Relaxed structures: P42/mnm TiO2(110) on Imma SiB3(100)

4 cells of TiO2(110) on 1 of SiB3(100), with [001] along [001]; the film is strained by +4.8% and −3.3% in the plane and −1.4% along its normal. The learned potential PET-MAD placed the film on the substrate, for up to three pairs of terminations. DFT then relaxed up to 6 Å on each side of the interface, with the rest of the substrate held and the rest of the film rigid, and the same atoms of each slab alone.

The interface (144 B, 96 O, 48 Si and 48 Ti atoms), relaxed in r2SCAN+rVV10:
336
Lattice="6.1996 0 0 0 12.5422 0 0 0 57.6" pbc="T T F"
Si 0.878 3.12 6.843
Si 5.349 9.391 6.828
B 5.392 0.054 7.311
B 5.416 6.2 7.309
B 0.81 6.325 7.317
B 0.786 12.472 7.312
B 0.09 1.461 7.701
B 0.117 4.791 7.712
B 6.113 7.732 7.702
B 6.087 11.064 7.709
B 1.468 0.83 8.606
B 4.787 1.018 8.586
Si 3.071 1.993 8.609
Si 3.091 4.279 8.632
B 4.809 5.244 8.588
B 1.488 5.439 8.618
B 4.734 7.1 8.605
B 1.415 7.292 8.588
Si 3.13 8.266 8.603
Si 3.109 10.549 8.63
B 1.392 11.515 8.589
B 4.713 11.708 8.613
B 0.035 1.424 9.535
B 0.052 4.848 9.543
B 6.164 7.695 9.536
B 6.149 11.119 9.541
B 5.247 6.225 10.049
B 0.952 12.495 10.05
B 5.236 0.046 10.051
B 0.963 6.318 10.052
Si 0.398 3.131 10.584
Si 5.808 9.403 10.585
Si 2.701 3.131 10.879
Si 3.504 9.402 10.877
B 4.063 0.028 11.313
B 4.067 6.243 11.312
B 2.137 6.299 11.314
B 2.132 12.514 11.312
B 3.08 1.409 11.858
B 3.081 4.861 11.858
B 3.12 7.68 11.858
B 3.12 11.132 11.858
B 1.681 0.869 12.774
B 4.488 0.934 12.774
Si 6.184 1.94 12.774
Si 6.184 4.332 12.774
B 4.488 5.337 12.774
B 1.681 5.402 12.774
B 4.519 7.14 12.774
B 1.712 7.205 12.774
Si 0.016 8.211 12.774
Si 0.016 10.603 12.774
B 1.712 11.608 12.774
B 4.519 11.673 12.774
B 3.084 1.414 13.701
B 3.084 4.857 13.701
B 3.116 7.685 13.701
B 3.116 11.128 13.701
B 4.062 0.02 14.237
B 2.137 6.291 14.237
B 4.062 6.251 14.237
B 2.137 12.522 14.237
Si 2.706 3.136 14.71
Si 3.494 9.407 14.71
Si 0.394 3.136 15.015
Si 5.806 9.407 15.015
B 5.237 0.02 15.488
B 0.963 6.291 15.488
B 5.237 6.251 15.488
B 0.963 12.522 15.488
B 0.016 1.414 16.024
B 0.016 4.857 16.024
B 6.184 7.685 16.024
B 6.184 11.128 16.024
B 1.419 0.869 16.951
B 4.812 0.934 16.951
Si 3.116 1.94 16.951
Si 3.116 4.332 16.951
B 4.812 5.337 16.951
B 1.419 5.402 16.951
B 4.781 7.14 16.951
B 1.388 7.205 16.951
Si 3.084 8.211 16.951
Si 3.084 10.603 16.951
B 1.388 11.608 16.951
B 4.781 11.673 16.951
B 0.016 1.414 17.877
B 0.016 4.857 17.877
B 6.184 7.685 17.877
B 6.184 11.128 17.877
B 5.237 0.02 18.414
B 0.963 6.291 18.414
B 5.237 6.251 18.414
B 0.963 12.522 18.414
Si 0.394 3.136 18.887
Si 5.806 9.407 18.887
Si 2.706 3.136 19.191
Si 3.494 9.407 19.191
B 4.062 0.02 19.664
B 2.137 6.291 19.664
B 4.062 6.251 19.664
B 2.137 12.522 19.664
B 3.084 1.414 20.201
B 3.084 4.857 20.201
B 3.116 7.685 20.201
B 3.116 11.128 20.201
B 1.681 0.869 21.127
B 4.488 0.934 21.127
Si 6.184 1.94 21.127
Si 6.184 4.332 21.127
B 4.488 5.337 21.127
B 1.681 5.402 21.127
B 4.519 7.14 21.127
B 1.712 7.205 21.127
Si 0.016 8.211 21.127
Si 0.016 10.603 21.127
B 1.712 11.608 21.127
B 4.519 11.673 21.127
B 3.084 1.414 22.053
B 3.084 4.857 22.053
B 3.116 7.685 22.053
B 3.116 11.128 22.053
B 4.062 0.02 22.59
B 2.137 6.291 22.59
B 4.062 6.251 22.59
B 2.137 12.522 22.59
Si 2.706 3.136 23.063
Si 3.494 9.407 23.063
Si 0.394 3.136 23.367
Si 5.806 9.407 23.367
B 5.237 0.02 23.84
B 0.963 6.291 23.84
B 5.237 6.251 23.84
B 0.963 12.522 23.84
B 0.016 1.414 24.377
B 0.016 4.857 24.377
B 6.184 7.685 24.377
B 6.184 11.128 24.377
B 1.419 0.869 25.303
B 4.812 0.934 25.303
Si 3.116 1.94 25.303
Si 3.116 4.332 25.303
B 4.812 5.337 25.303
B 1.419 5.402 25.303
B 4.781 7.14 25.303
B 1.388 7.205 25.303
Si 3.084 8.211 25.303
Si 3.084 10.603 25.303
B 1.388 11.608 25.303
B 4.781 11.673 25.303
B 0.019 1.419 26.216
B 0.018 4.854 26.225
B 6.181 7.69 26.216
B 6.182 11.126 26.225
B 5.246 0.028 26.765
B 0.954 6.299 26.766
B 5.227 6.259 26.773
B 0.973 12.53 26.773
Si 0.375 3.121 27.231
Si 5.825 9.392 27.231
Si 2.694 3.095 27.557
Si 3.506 9.367 27.557
B 4.102 0.023 28.039
B 2.098 6.295 28.039
B 4.049 6.254 28.048
B 2.151 12.525 28.048
B 3.049 4.847 28.513
B 3.152 11.117 28.513
B 3.125 1.396 28.637
B 3.075 7.668 28.637
B 1.611 5.355 29.445
B 4.59 11.626 29.444
B 4.565 0.882 29.54
Si 6.157 4.221 29.456
B 4.47 5.27 29.463
B 1.636 7.153 29.541
Si 0.044 10.492 29.456
B 1.731 11.541 29.464
B 1.705 0.828 29.556
Si 0.035 1.959 29.557
B 4.495 7.099 29.556
Si 6.165 8.23 29.557
B 3.011 4.73 30.288
B 3.19 11.001 30.288
B 3.148 1.359 30.483
B 3.053 7.63 30.484
B 2.159 6.144 30.935
B 3.967 6.111 30.937
B 2.235 12.382 30.937
B 4.043 12.416 30.934
Si 2.683 3.12 31.414
Si 3.519 9.391 31.414
O 1.528 5.892 32.197
O 4.659 5.953 32.183
O 1.543 12.223 32.184
O 4.675 12.163 32.196
O 3.276 3.795 33.033
O 2.927 10.066 33.033
O 6.153 3.803 33.296
Ti 6.194 5.719 33.317
O 0.049 10.074 33.296
Ti 0.008 11.99 33.316
O 6.115 1.389 33.507
O 0.089 7.66 33.506
O 3.101 1.392 33.564
Ti 1.374 2.554 33.563
O 3.102 7.663 33.564
Ti 4.829 8.825 33.563
Ti 4.625 2.587 33.733
Ti 3.111 5.79 33.69
Ti 1.578 8.858 33.733
Ti 3.091 12.062 33.69
O 1.556 5.629 34.702
O 4.671 5.695 34.709
O 4.646 11.9 34.702
O 1.532 11.965 34.71
O 1.612 2.753 35.45
O 4.592 9.024 35.449
O 4.636 2.748 35.483
O 1.568 9.019 35.483
O 3.117 0.769 36.658
O 6.191 0.778 36.653
O 6.197 4.587 36.741
O 0.013 7.049 36.653
O 3.087 7.04 36.658
O 0.007 10.858 36.741
Ti 3.009 2.679 36.752
O 3.121 4.596 36.756
Ti 1.547 5.811 36.756
Ti 4.657 5.788 36.763
Ti 3.196 8.95 36.751
O 3.082 10.867 36.756
Ti 1.547 12.059 36.763
Ti 4.657 12.083 36.756
Ti 6.173 2.681 36.862
Ti 0.032 8.952 36.864
O 1.552 2.674 37.986
O 4.652 2.674 37.986
O 1.552 8.945 37.986
O 4.652 8.945 37.986
O 1.552 5.808 38.681
O 4.652 5.808 38.681
O 1.552 12.079 38.681
O 4.652 12.079 38.681
O 0.001 1.454 39.933
O 3.101 1.454 39.933
Ti 1.552 2.674 39.933
Ti 4.652 2.674 39.933
O 0.003 3.892 39.934
O 3.103 3.892 39.934
Ti 0.002 5.809 39.933
Ti 3.102 5.809 39.933
O 0.001 7.726 39.933
O 3.101 7.726 39.933
Ti 1.552 8.945 39.933
Ti 4.652 8.945 39.933
O 0.003 10.164 39.934
O 3.103 10.164 39.934
Ti 0.002 12.08 39.933
Ti 3.102 12.08 39.933
O 1.552 5.81 41.185
O 4.652 5.81 41.185
O 1.552 12.081 41.185
O 4.652 12.081 41.185
O 1.552 2.672 41.881
O 4.652 2.672 41.881
O 1.552 8.944 41.881
O 4.652 8.944 41.881
O 0.003 0.757 43.134
O 3.103 0.757 43.134
Ti 0.002 2.673 43.133
Ti 3.102 2.673 43.133
O 0.001 4.59 43.133
O 3.101 4.59 43.133
Ti 1.552 5.809 43.133
Ti 4.652 5.809 43.133
O 0.003 7.028 43.134
O 3.103 7.028 43.134
Ti 0.002 8.944 43.133
Ti 3.102 8.944 43.133
O 0.001 10.861 43.133
O 3.101 10.861 43.133
Ti 1.552 12.08 43.133
Ti 4.652 12.08 43.133
O 1.552 2.674 44.385
O 4.652 2.674 44.385
O 1.552 8.945 44.385
O 4.652 8.945 44.385
O 1.552 5.808 45.081
O 4.652 5.808 45.081
O 1.552 12.079 45.081
O 4.652 12.079 45.081
Ti 3.092 5.8 46.207
Ti 6.192 5.8 46.207
Ti 3.092 12.071 46.207
Ti 6.192 12.071 46.207
O 0.003 1.419 46.361
O 3.102 1.419 46.361
O 0.002 3.923 46.354
O 3.102 3.923 46.354
O 0.003 7.69 46.361
O 3.102 7.69 46.361
O 0.002 10.194 46.354
O 3.102 10.194 46.354
Ti 1.553 2.665 46.46
Ti 4.652 2.665 46.46
Ti 1.553 8.936 46.46
Ti 4.652 8.936 46.46
O 1.574 5.802 47.58
O 4.674 5.802 47.58
O 1.574 12.073 47.58
O 4.674 12.073 47.58
O 1.518 2.681 48.279
O 4.617 2.681 48.279
O 1.518 8.952 48.279
O 4.617 8.952 48.279
Ti 1.607 5.809 49.346
Ti 4.707 5.809 49.346
Ti 1.607 12.08 49.346
Ti 4.707 12.08 49.346
O 0.065 0.717 49.654
O 3.164 0.717 49.654
O 0.063 4.629 49.678
O 3.162 4.629 49.678
O 0.065 6.988 49.654
O 3.164 6.988 49.654
O 0.063 10.9 49.678
O 3.162 10.9 49.678
Ti 0.233 2.674 49.812
Ti 3.332 2.674 49.812
Ti 0.233 8.945 49.812
Ti 3.332 8.945 49.812
O 1.676 2.664 50.823
O 4.776 2.664 50.823
O 1.676 8.935 50.823
O 4.776 8.935 50.823

The strained slab of P42/mnm TiO2(110) alone (96 O and 48 Ti atoms), relaxed in r2SCAN+rVV10:
144
Lattice="6.1996 0 0 0 12.5422 0 0 0 32" pbc="T T F"
O 1.661 5.78 6.718
O 4.761 5.78 6.717
O 1.662 12.052 6.717
O 4.761 12.051 6.718
Ti 0.201 5.781 7.724
Ti 3.301 5.781 7.722
Ti 0.201 12.052 7.723
Ti 3.3 12.052 7.723
O 0.059 1.467 7.866
O 3.16 1.467 7.866
O 0.061 3.825 7.869
O 3.159 3.825 7.87
O 0.059 7.738 7.866
O 3.161 7.738 7.867
O 0.061 10.096 7.869
O 3.16 10.096 7.869
Ti 1.595 2.646 8.181
Ti 4.694 2.645 8.181
Ti 1.594 8.912 8.181
Ti 4.694 8.921 8.181
O 1.52 5.783 9.258
O 4.622 5.781 9.258
O 1.522 12.054 9.258
O 4.621 12.053 9.259
O 1.57 2.644 9.951
O 4.67 2.644 9.951
O 1.57 8.915 9.951
O 4.67 8.917 9.951
Ti 1.572 5.777 11.076
Ti 4.672 5.777 11.075
Ti 1.573 12.048 11.076
Ti 4.673 12.048 11.076
O 0.003 0.761 11.188
O 3.103 0.761 11.188
O 0.003 4.53 11.186
O 3.103 4.53 11.186
O 0.003 7.032 11.189
O 3.103 7.032 11.188
O 0.004 10.801 11.186
O 3.103 10.801 11.186
Ti 0.004 2.642 11.321
Ti 3.103 2.642 11.321
Ti 0.003 8.913 11.32
Ti 3.103 8.913 11.321
O 1.554 2.647 12.454
O 4.654 2.647 12.454
O 1.554 8.918 12.454
O 4.654 8.918 12.454
O 1.554 5.78 13.149
O 4.653 5.78 13.149
O 1.554 12.052 13.149
O 4.653 12.052 13.149
O 0.003 1.427 14.401
O 3.102 1.427 14.401
Ti 1.553 2.646 14.402
Ti 4.653 2.646 14.402
O 0.004 3.865 14.402
O 3.104 3.865 14.402
Ti 0.004 5.781 14.402
Ti 3.103 5.781 14.402
O 0.003 7.698 14.401
O 3.102 7.698 14.401
Ti 1.553 8.917 14.402
Ti 4.653 8.917 14.402
O 0.004 10.136 14.402
O 3.104 10.136 14.402
Ti 0.004 12.053 14.402
Ti 3.103 12.053 14.402
O 1.554 5.782 15.654
O 4.654 5.782 15.654
O 1.554 12.053 15.654
O 4.654 12.053 15.654
O 1.554 2.645 16.349
O 4.653 2.645 16.349
O 1.554 8.916 16.349
O 4.653 8.916 16.349
O 0.004 0.729 17.602
O 3.104 0.729 17.602
Ti 0.004 2.646 17.602
Ti 3.103 2.646 17.602
O 0.003 4.563 17.601
O 3.102 4.563 17.601
Ti 1.553 5.782 17.602
Ti 4.653 5.782 17.602
O 0.004 7 17.602
O 3.104 7 17.602
Ti 0.004 8.917 17.602
Ti 3.103 8.917 17.602
O 0.003 10.834 17.601
O 3.102 10.834 17.601
Ti 1.553 12.053 17.602
Ti 4.653 12.053 17.602
O 1.554 2.647 18.854
O 4.654 2.647 18.854
O 1.554 8.918 18.854
O 4.654 8.918 18.854
O 1.554 5.78 19.549
O 4.653 5.78 19.549
O 1.554 12.052 19.549
O 4.653 12.052 19.549
Ti 3.093 5.773 20.676
Ti 6.193 5.773 20.676
Ti 3.093 12.044 20.676
Ti 6.193 12.044 20.676
O 0.004 1.391 20.829
O 3.104 1.391 20.829
O 0.004 3.896 20.823
O 3.103 3.896 20.823
O 0.004 7.662 20.829
O 3.104 7.662 20.829
O 0.004 10.167 20.823
O 3.103 10.167 20.823
Ti 1.554 2.638 20.928
Ti 4.654 2.638 20.928
Ti 1.554 8.909 20.928
Ti 4.654 8.909 20.928
O 1.575 5.775 22.048
O 4.675 5.775 22.048
O 1.575 12.046 22.048
O 4.675 12.046 22.048
O 1.519 2.653 22.747
O 4.619 2.653 22.747
O 1.519 8.924 22.747
O 4.619 8.924 22.747
Ti 1.608 5.781 23.815
Ti 4.708 5.781 23.815
Ti 1.608 12.052 23.815
Ti 4.708 12.052 23.815
O 0.066 0.69 24.123
O 3.166 0.69 24.123
O 0.064 4.602 24.146
O 3.164 4.602 24.146
O 0.066 6.961 24.123
O 3.166 6.961 24.123
O 0.064 10.873 24.146
O 3.164 10.873 24.146
Ti 0.234 2.647 24.28
Ti 3.334 2.647 24.28
Ti 0.234 8.918 24.28
Ti 3.334 8.918 24.28
O 1.678 2.636 25.291
O 4.777 2.636 25.291
O 1.678 8.907 25.291
O 4.777 8.907 25.291

The interface (144 B, 96 O, 48 Si and 48 Ti atoms), relaxed in r2SCAN+rVV10:
336
Lattice="6.1996 0 0 0 12.5422 0 0 0 57.6" pbc="T T F"
Si 3.209 9.412 6.529
Si 5.437 9.404 7.066
B 0.766 0.062 7.445
B 0.764 6.2 7.443
B 5.363 0.109 7.498
B 5.361 6.152 7.499
B 6.125 7.674 7.813
B 6.126 11.131 7.815
B 0.007 1.439 7.962
B 0.007 4.824 7.96
Si 3.087 8.169 8.552
Si 3.088 10.624 8.59
B 1.397 7.182 8.714
B 1.399 11.622 8.717
B 1.453 0.928 8.754
B 4.759 1.021 8.809
Si 3.089 2.025 8.787
Si 3.087 4.229 8.791
B 4.755 5.235 8.807
B 1.454 5.333 8.754
B 4.716 7.076 8.781
B 4.718 11.726 8.782
B 0.025 1.46 9.728
B 0.023 4.801 9.726
B 6.17 7.659 9.651
B 6.172 11.147 9.655
B 5.245 0.045 10.231
B 5.244 6.218 10.228
B 0.966 6.275 10.201
B 0.968 12.529 10.203
Si 5.812 9.402 10.677
Si 0.419 3.131 10.774
Si 3.485 9.407 10.934
Si 2.733 3.134 11.048
B 4.063 0.021 11.475
B 4.062 6.246 11.474
B 2.141 6.293 11.464
B 2.143 12.517 11.465
B 3.083 1.411 12.023
B 3.082 4.859 12.025
B 3.12 7.692 11.996
B 3.121 11.119 12.001
B 1.681 0.869 12.928
B 4.488 0.934 12.928
Si 6.184 1.94 12.928
Si 6.184 4.332 12.928
B 4.488 5.337 12.928
B 1.681 5.402 12.928
B 4.519 7.14 12.928
B 1.712 7.205 12.928
Si 0.016 8.211 12.928
Si 0.016 10.603 12.928
B 1.712 11.608 12.928
B 4.519 11.673 12.928
B 3.084 1.414 13.854
B 3.084 4.857 13.854
B 3.116 7.685 13.854
B 3.116 11.128 13.854
B 4.062 0.02 14.391
B 2.137 6.291 14.391
B 4.062 6.251 14.391
B 2.137 12.522 14.391
Si 2.706 3.136 14.864
Si 3.494 9.407 14.864
Si 0.394 3.136 15.168
Si 5.806 9.407 15.168
B 5.237 0.02 15.641
B 0.963 6.291 15.641
B 5.237 6.251 15.641
B 0.963 12.522 15.641
B 0.016 1.414 16.178
B 0.016 4.857 16.178
B 6.184 7.685 16.178
B 6.184 11.128 16.178
B 1.419 0.869 17.104
B 4.812 0.934 17.104
Si 3.116 1.94 17.104
Si 3.116 4.332 17.104
B 4.812 5.337 17.104
B 1.419 5.402 17.104
B 4.781 7.14 17.104
B 1.388 7.205 17.104
Si 3.084 8.211 17.104
Si 3.084 10.603 17.104
B 1.388 11.608 17.104
B 4.781 11.673 17.104
B 0.016 1.414 18.03
B 0.016 4.857 18.03
B 6.184 7.685 18.03
B 6.184 11.128 18.03
B 5.237 0.02 18.567
B 0.963 6.291 18.567
B 5.237 6.251 18.567
B 0.963 12.522 18.567
Si 0.394 3.136 19.04
Si 5.806 9.407 19.04
Si 2.706 3.136 19.344
Si 3.494 9.407 19.344
B 4.062 0.02 19.817
B 2.137 6.291 19.817
B 4.062 6.251 19.817
B 2.137 12.522 19.817
B 3.084 1.414 20.354
B 3.084 4.857 20.354
B 3.116 7.685 20.354
B 3.116 11.128 20.354
B 1.681 0.869 21.28
B 4.488 0.934 21.28
Si 6.184 1.94 21.28
Si 6.184 4.332 21.28
B 4.488 5.337 21.28
B 1.681 5.402 21.28
B 4.519 7.14 21.28
B 1.712 7.205 21.28
Si 0.016 8.211 21.28
Si 0.016 10.603 21.28
B 1.712 11.608 21.28
B 4.519 11.673 21.28
B 3.084 1.414 22.207
B 3.084 4.857 22.207
B 3.116 7.685 22.207
B 3.116 11.128 22.207
B 4.062 0.02 22.743
B 2.137 6.291 22.743
B 4.062 6.251 22.743
B 2.137 12.522 22.743
Si 2.706 3.136 23.216
Si 3.494 9.407 23.216
Si 0.394 3.136 23.52
Si 5.806 9.407 23.52
B 5.237 0.02 23.994
B 0.963 6.291 23.994
B 5.237 6.251 23.994
B 0.963 12.522 23.994
B 0.016 1.414 24.53
B 0.016 4.857 24.53
B 6.184 7.685 24.53
B 6.184 11.128 24.53
B 1.419 0.869 25.457
B 4.812 0.934 25.457
Si 3.116 1.94 25.457
Si 3.116 4.332 25.457
B 4.812 5.337 25.457
B 1.419 5.402 25.457
B 4.781 7.14 25.457
B 1.388 7.205 25.457
Si 3.084 8.211 25.457
Si 3.084 10.603 25.457
B 1.388 11.608 25.457
B 4.781 11.673 25.457
B 0.019 1.419 26.39
B 0.019 4.852 26.39
B 6.182 7.691 26.369
B 6.182 11.122 26.369
B 5.239 0.012 26.924
B 0.961 6.302 26.919
B 5.239 6.259 26.924
B 0.961 12.512 26.919
Si 0.36 3.136 27.438
Si 5.838 9.407 27.376
Si 2.686 3.136 27.743
Si 3.522 9.407 27.675
B 2.127 6.343 28.181
B 4.071 6.292 28.19
B 2.126 12.471 28.181
B 4.071 12.522 28.19
B 3.073 1.358 28.732
B 3.074 4.914 28.734
B 3.118 7.725 28.715
B 3.118 11.09 28.716
B 1.662 0.776 29.641
B 1.663 5.497 29.642
B 4.483 0.873 29.66
Si 6.189 1.842 29.698
Si 6.19 4.43 29.698
B 4.484 5.401 29.662
B 4.535 7.198 29.672
B 1.691 7.282 29.655
Si 6.198 8.297 29.661
Si 6.198 10.518 29.662
B 1.69 11.533 29.656
B 4.535 11.617 29.672
B 3.046 1.38 30.531
B 3.047 4.894 30.533
B 3.122 7.774 30.487
B 3.122 11.043 30.488
B 4.003 6.316 31.141
B 2.197 6.368 31.125
B 2.196 12.449 31.125
B 4.003 12.502 31.14
Si 2.45 3.136 31.287
Si 6.176 3.136 31.583
O 4.675 0.006 32.407
O 1.55 6.303 32.4
O 4.674 6.274 32.409
O 1.552 12.518 32.401
Ti 0.041 6.285 33.552
O 0.044 8.223 33.636
O 3.147 8.211 33.638
O 0.043 10.601 33.637
O 3.148 10.613 33.639
Ti 0.035 12.54 33.551
O 3.146 1.929 33.66
O 3.147 4.355 33.664
O 0.1 1.864 33.948
Ti 4.667 3.146 33.892
O 0.097 4.416 33.947
Ti 1.607 9.413 33.929
Ti 4.69 9.412 33.93
Ti 1.54 3.138 34.008
Ti 3.153 6.291 33.957
Ti 3.149 12.534 33.955
O 1.61 6.339 34.983
O 4.692 6.33 34.982
O 1.611 12.486 34.984
O 4.691 12.497 34.98
O 1.609 9.412 35.714
O 4.707 9.412 35.716
O 1.658 3.142 35.808
O 4.709 3.14 35.753
Ti 1.599 0 37.01
Ti 4.713 0.011 37.014
O 0.065 1.227 36.973
O 3.166 1.222 36.971
O 0.064 5.056 36.972
O 3.167 5.061 36.97
Ti 1.603 6.282 37.009
Ti 4.718 6.275 37.015
O 0.063 7.512 36.982
O 3.162 7.514 36.982
O 0.062 11.313 36.98
O 3.163 11.311 36.981
Ti 0.054 3.142 37.081
Ti 3.176 3.142 37.076
Ti 0.063 9.413 37.088
Ti 3.164 9.413 37.095
O 1.616 3.142 38.254
O 4.715 3.142 38.254
O 1.616 9.414 38.254
O 4.715 9.414 38.254
O 1.615 0.005 38.949
O 4.715 0.005 38.949
O 1.615 6.276 38.949
O 4.715 6.276 38.949
Ti 0.066 0.006 40.201
Ti 3.166 0.006 40.201
O 0.065 1.923 40.201
O 3.164 1.923 40.201
Ti 1.615 3.142 40.202
Ti 4.715 3.142 40.202
O 0.066 4.361 40.202
O 3.166 4.361 40.202
Ti 0.066 6.277 40.201
Ti 3.166 6.277 40.201
O 0.065 8.194 40.201
O 3.164 8.194 40.201
Ti 1.615 9.413 40.202
Ti 4.715 9.413 40.202
O 0.066 10.632 40.202
O 3.166 10.632 40.202
O 1.616 0.007 41.454
O 4.715 0.007 41.454
O 1.616 6.278 41.454
O 4.715 6.278 41.454
O 1.615 3.141 42.149
O 4.715 3.141 42.149
O 1.615 9.412 42.149
O 4.715 9.412 42.149
Ti 1.615 0.006 43.401
Ti 4.715 0.006 43.401
O 0.066 1.225 43.402
O 3.166 1.225 43.402
Ti 0.066 3.142 43.401
Ti 3.166 3.142 43.401
O 0.065 5.058 43.401
O 3.164 5.058 43.401
Ti 1.615 6.277 43.401
Ti 4.715 6.277 43.401
O 0.066 7.496 43.402
O 3.166 7.496 43.402
Ti 0.066 9.413 43.401
Ti 3.166 9.413 43.401
O 0.065 11.329 43.401
O 3.164 11.329 43.401
O 1.616 3.142 44.654
O 4.715 3.142 44.654
O 1.616 9.414 44.654
O 4.715 9.414 44.654
O 1.615 0.005 45.349
O 4.715 0.005 45.349
O 1.615 6.276 45.349
O 4.715 6.276 45.349
Ti 0.055 6.268 46.475
Ti 3.155 6.268 46.475
Ti 0.055 12.539 46.475
Ti 3.155 12.539 46.475
O 0.066 1.887 46.629
O 3.166 1.887 46.629
O 0.066 4.391 46.622
O 3.166 4.391 46.622
O 0.066 8.158 46.629
O 3.166 8.158 46.629
O 0.066 10.662 46.622
O 3.166 10.662 46.622
Ti 1.616 3.133 46.728
Ti 4.716 3.133 46.728
Ti 1.616 9.404 46.728
Ti 4.716 9.404 46.728
O 1.637 -0.001 47.848
O 4.737 -0.001 47.848
O 1.637 6.27 47.848
O 4.737 6.27 47.848
O 1.581 3.149 48.547
O 4.681 3.149 48.547
O 1.581 9.42 48.547
O 4.681 9.42 48.547
Ti 1.67 0.006 49.614
Ti 4.77 0.006 49.614
Ti 1.67 6.277 49.614
Ti 4.77 6.277 49.614
O 0.128 1.185 49.923
O 3.228 1.185 49.923
O 0.126 5.098 49.946
O 3.226 5.098 49.946
O 0.128 7.457 49.923
O 3.228 7.457 49.923
O 0.126 11.369 49.946
O 3.226 11.369 49.946
Ti 0.296 3.143 50.08
Ti 3.396 3.143 50.08
Ti 0.296 9.414 50.08
Ti 3.396 9.414 50.08
O 1.74 3.132 51.091
O 4.84 3.132 51.091
O 1.74 9.403 51.091
O 4.84 9.403 51.091
